Relaxed structures: Pm-3m NiAl(110) on Fm-3m RbBr(100)

6 cells of NiAl(110) on 3 of RbBr(100), with [1-11] along [011]; the film is strained by +3.9% and −2.0% in the plane and −0.7% along its normal. The learned potential PET-MAD placed the film on the substrate, for up to three pairs of terminations. DFT then relaxed up to 6 Å on each side of the interface, with the rest of the substrate held and the rest of the film rigid, and the same atoms of each slab alone.

The interface (36 Al, 18 Br, 36 Ni and 18 Rb atoms), relaxed in r2SCAN+rVV10:
108
Lattice="4.8483 0 0 0 14.5449 0 0 0 44.8" pbc="T T F"
Br 4.847 -0.001 7.02
Rb 2.424 2.425 7.021
Br 4.847 4.847 7.02
Rb 2.424 7.273 7.021
Br 4.847 9.696 7.02
Rb 2.424 12.121 7.021
Rb 0.011 0.009 10.435
Br 2.419 2.424 10.443
Rb 0.011 4.857 10.435
Br 2.419 7.273 10.443
Rb 0.011 9.705 10.435
Br 2.419 12.121 10.443
Br 0 0 13.874
Rb 2.424 2.424 13.874
Br 0 4.848 13.874
Rb 2.424 7.272 13.874
Br 0 9.697 13.874
Rb 2.424 12.121 13.874
Rb 0 0 17.303
Br 2.424 2.424 17.303
Rb 0 4.848 17.303
Br 2.424 7.272 17.303
Rb 0 9.697 17.303
Br 2.424 12.121 17.303
Rb 2.419 2.357 20.733
Br 4.844 4.827 20.749
Br 4.845 9.615 20.749
Rb 2.421 12.083 20.736
Br 4.844 14.492 20.721
Rb 2.42 7.221 20.782
Br 2.42 2.332 24.094
Br 2.414 12.042 24.101
Rb 4.807 4.709 24.171
Rb 0.027 9.663 24.172
Rb 4.843 14.461 24.212
Br 2.418 7.181 24.467
Al 2.423 7.141 27.443
Al 4.035 2.297 27.642
Al 0.811 11.985 27.642
Al 2.423 14.412 27.643
Al 0.821 4.717 27.699
Al 4.027 9.563 27.701
Ni 1.606 2.279 27.799
Ni 3.249 4.736 27.817
Ni 4.847 7.139 27.821
Ni 1.599 9.547 27.818
Ni 3.239 11.999 27.8
Ni 4.848 14.413 27.816
Al 0.808 1.083 29.707
Ni 3.23 1.078 29.724
Al 2.423 3.503 29.697
Ni 4.844 3.499 29.743
Al 4.048 5.927 29.711
Ni 1.635 5.958 29.714
Ni 3.21 8.322 29.713
Al 0.798 8.353 29.71
Ni 0.002 10.782 29.745
Al 2.424 10.778 29.699
Ni 1.616 13.202 29.724
Al 4.039 13.197 29.707
Ni 1.614 2.294 31.7
Al 4.037 2.289 31.719
Al 0.814 4.722 31.711
Ni 3.234 4.717 31.701
Al 2.423 7.14 31.721
Ni 4.847 7.139 31.704
Ni 1.612 9.562 31.701
Al 4.032 9.557 31.711
Al 0.81 11.991 31.72
Ni 3.233 11.985 31.7
Al 2.423 14.412 31.716
Ni 4.847 14.412 31.705
Al 0.807 1.079 33.711
Ni 3.231 1.079 33.719
Al 2.423 3.503 33.711
Ni 4.847 3.503 33.719
Ni 1.615 5.927 33.719
Al 4.039 5.927 33.711
Al 0.807 8.351 33.711
Ni 3.231 8.351 33.719
Al 2.423 10.775 33.711
Ni 4.847 10.776 33.719
Ni 1.615 13.2 33.719
Al 4.039 13.2 33.711
Ni 1.614 2.292 35.672
Al 4.038 2.292 35.725
Al 0.806 4.716 35.725
Ni 3.23 4.716 35.672
Al 2.422 7.14 35.725
Ni 4.846 7.14 35.672
Ni 1.614 9.564 35.672
Al 4.038 9.564 35.725
Al 0.806 11.989 35.725
Ni 3.23 11.988 35.672
Al 2.422 14.413 35.725
Ni 4.846 14.413 35.672
Ni 3.23 1.08 37.626
Ni 4.846 3.504 37.626
Ni 1.614 5.928 37.626
Ni 3.23 8.352 37.626
Ni 4.846 10.776 37.626
Ni 1.614 13.2 37.626
Al 0.806 1.081 37.766
Al 2.422 3.506 37.766
Al 4.038 5.93 37.766
Al 0.806 8.354 37.766
Al 2.422 10.778 37.766
Al 4.038 13.202 37.766

The strained slab of Pm-3m NiAl(110) alone (36 Al and 36 Ni atoms), relaxed in r2SCAN+rVV10:
72
Lattice="4.8483 0 0 0 14.5449 0 0 0 24" pbc="T T F"
Al 4.041 2.284 6.919
Al 0.809 4.708 6.919
Al 2.425 7.133 6.919
Al 4.041 9.557 6.919
Al 0.809 11.981 6.919
Al 2.425 14.405 6.919
Ni 1.617 2.284 7.103
Ni 3.233 4.708 7.103
Ni 0.001 7.132 7.103
Ni 1.617 9.556 7.103
Ni 3.233 11.98 7.103
Ni 0.001 14.405 7.103
Al 0.809 1.072 8.991
Ni 3.233 1.072 9.015
Ni 0.001 3.496 9.015
Al 2.425 3.496 8.991
Ni 1.617 5.92 9.015
Al 4.041 5.92 8.991
Al 0.809 8.344 8.991
Ni 3.233 8.344 9.015
Ni 0.001 10.768 9.015
Al 2.425 10.768 8.991
Ni 1.617 13.192 9.015
Al 4.041 13.192 8.99
Ni 1.617 2.283 10.987
Al 4.041 2.284 11.002
Al 0.809 4.707 11.002
Ni 3.234 4.708 10.987
Ni 0.001 7.131 10.987
Al 2.425 7.132 11.002
Ni 1.617 9.556 10.987
Al 4.041 9.556 11.002
Al 0.809 11.98 11.002
Ni 3.233 11.981 10.987
Ni 0.001 14.404 10.987
Al 2.425 14.404 11.002
Al 0.809 1.071 12.995
Ni 3.233 1.071 13.003
Ni 0.001 3.495 13.003
Al 2.425 3.495 12.995
Ni 1.617 5.919 13.003
Al 4.041 5.919 12.995
Al 0.809 8.344 12.995
Ni 3.233 8.344 13.003
Ni 0.001 10.768 13.003
Al 2.425 10.768 12.995
Ni 1.617 13.192 13.003
Al 4.041 13.192 12.995
Ni 1.616 2.284 14.956
Al 4.04 2.284 15.009
Al 0.808 4.708 15.009
Ni 3.232 4.708 14.956
Ni 0 7.132 14.956
Al 2.424 7.132 15.009
Ni 1.616 9.556 14.956
Al 4.04 9.556 15.009
Al 0.808 11.981 15.009
Ni 3.232 11.98 14.956
Ni 0 14.405 14.956
Al 2.424 14.405 15.009
Ni 3.233 1.072 16.91
Ni 0 3.496 16.91
Ni 1.617 5.92 16.91
Ni 3.233 8.344 16.91
Ni 0 10.768 16.91
Ni 1.617 13.192 16.91
Al 0.808 1.074 17.05
Al 2.424 3.498 17.05
Al 4.04 5.922 17.05
Al 0.808 8.346 17.05
Al 2.424 10.77 17.05
Al 4.04 13.194 17.05
